Relaxed structures: Si0.9375Sn0.0625/Si on Si0.3125Ge0.6875(001)

Each layer is strained to the substrate's lattice, and an alloy is one quasirandom cell.

Bulk Si0.9375Sn0.0625, strained in its (001) plane (Si0.9375Sn0.0625), relaxed in r2SCAN+rVV10:
{"group": "C2", "cell": {"a": 11.164, "b": 11.164, "c": 10.868, "beta": 90.0}, "sites": [["Si", "2a", 0, 0.2524, 0], ["Si", "2a", 0, 0.7503, 0], ["Si", "2b", 0, 0.2508, 0.5], ["Si", "2b", 0, 0.7342, 0.5], ["Si", "4c", 0.0013, 0.4983, 0.7526], ["Si", "4c", 0.0076, 0.0073, 0.7586], ["Si", "4c", 0.1227, 0.3753, 0.3723], ["Si", "4c", 0.1229, 0.3748, 0.8777], ["Si", "4c", 0.1246, 0.1273, 0.1228], ["Si", "4c", 0.125, 0.6226, 0.122], ["Si", "4c", 0.1253, 0.622, 0.6272], ["Si", "4c", 0.1253, 0.1278, 0.6282], ["Si", "4c", 0.1274, 0.8752, 0.8775], ["Si", "4c", 0.242, 0.2439, 0.7615], ["Si", "4c", 0.2427, 0.5073, 0.4906], ["Si", "4c", 0.2489, 0.4988, 0.9975], ["Si", "4c", 0.2497, 0.2502, 0.2501], ["Sn", "4c", 0.1271, 0.8752, 0.3729]]}

A superlattice of the two layers (94 Si and 2 Sn atoms), relaxed in r2SCAN:
96
Lattice="7.8941 0 0 0 7.8941 0 0 0 32.2535" pbc="T T T"
Si 7.881 3.948 0.7
Si 3.958 3.952 0.689
Si 3.949 7.888 0.71
Si 7.891 7.892 0.72
Si 1.978 3.951 1.996
Si 1.978 7.888 2.049
Si 5.914 3.951 2.053
Si 5.914 7.889 2.058
Si 1.985 2.003 3.338
Si 5.907 1.974 3.386
Si 1.974 5.888 3.361
Si 5.916 5.918 3.407
Si 0.022 1.994 4.663
Si 3.922 1.993 4.722
Si 0.021 5.897 4.718
Si 3.922 5.898 4.728
Si 0.113 0.028 5.96
Si 3.825 0 6.011
Si 0.004 3.912 6.065
Si 3.942 3.944 6.113
Si 1.944 0.025 7.425
Sn 5.939 0.023 7.439
Si 1.949 3.927 7.433
Si 5.945 3.916 7.441
Si 1.856 5.921 8.716
Si 1.967 1.98 8.826
Si 6.048 5.793 8.826
Si 5.92 2.092 8.935
Si 0.021 1.998 10.218
Si 3.922 2.004 10.226
Si 0.032 5.896 10.211
Sn 3.924 5.902 10.213
Si 0.004 0.005 11.539
Si 3.948 0.122 11.64
Si 0.035 3.944 11.587
Si 3.919 3.834 11.692
Si 1.954 0.025 12.929
Si 5.944 0.025 12.923
Si 5.945 3.926 12.933
Si 1.953 3.925 12.989
Si 5.923 5.925 14.245
Si 1.944 1.962 14.313
Si 5.953 1.973 14.291
Si 1.974 5.934 14.265
Si 3.953 1.969 15.602
Si 3.953 5.927 15.594
Si 7.891 5.928 15.599
Si 7.891 1.969 15.656
Si 3.95 3.95 16.932
Si 3.954 7.893 16.942
Si -0.001 3.96 16.952
Si 7.89 7.883 16.963
Si 1.979 3.953 18.276
Si 5.917 3.953 18.279
Si 1.979 7.889 18.28
Si 5.917 7.889 18.29
Si 1.976 1.975 19.609
Si 5.92 1.976 19.612
Si 1.98 5.92 19.619
Si 5.916 5.919 19.623
Si 0.001 1.975 20.945
Si 3.947 1.975 20.948
Si 0.001 5.92 20.949
Si 3.947 5.92 20.958
Si 0.001 0.001 22.281
Si 3.947 0.002 22.285
Si 0.001 3.947 22.283
Si 3.947 3.945 22.287
Si 1.973 0.001 23.618
Si 5.922 0.001 23.618
Si 1.973 3.946 23.618
Si 5.922 3.946 23.619
Si 1.973 1.974 24.953
Si 5.921 1.974 24.954
Si 1.973 5.92 24.951
Si 5.921 5.92 24.952
Si 0.001 1.974 26.287
Si 3.946 1.974 26.287
Si 0.001 5.92 26.286
Si 3.946 5.92 26.287
Si 0.002 0 27.618
Si 3.945 0 27.62
Si 0.001 3.946 27.622
Si 3.946 3.947 27.623
Si 5.921 0 28.947
Si 1.972 0 28.957
Si 1.972 3.946 28.96
Si 5.921 3.946 28.956
Si 1.972 1.972 30.296
Si 5.921 1.968 30.286
Si 1.971 5.922 30.292
Si 5.922 5.925 30.282
Si 3.952 1.968 31.625
Si 7.888 1.968 31.629
Si 3.952 5.925 31.615
Si 7.888 5.924 31.626
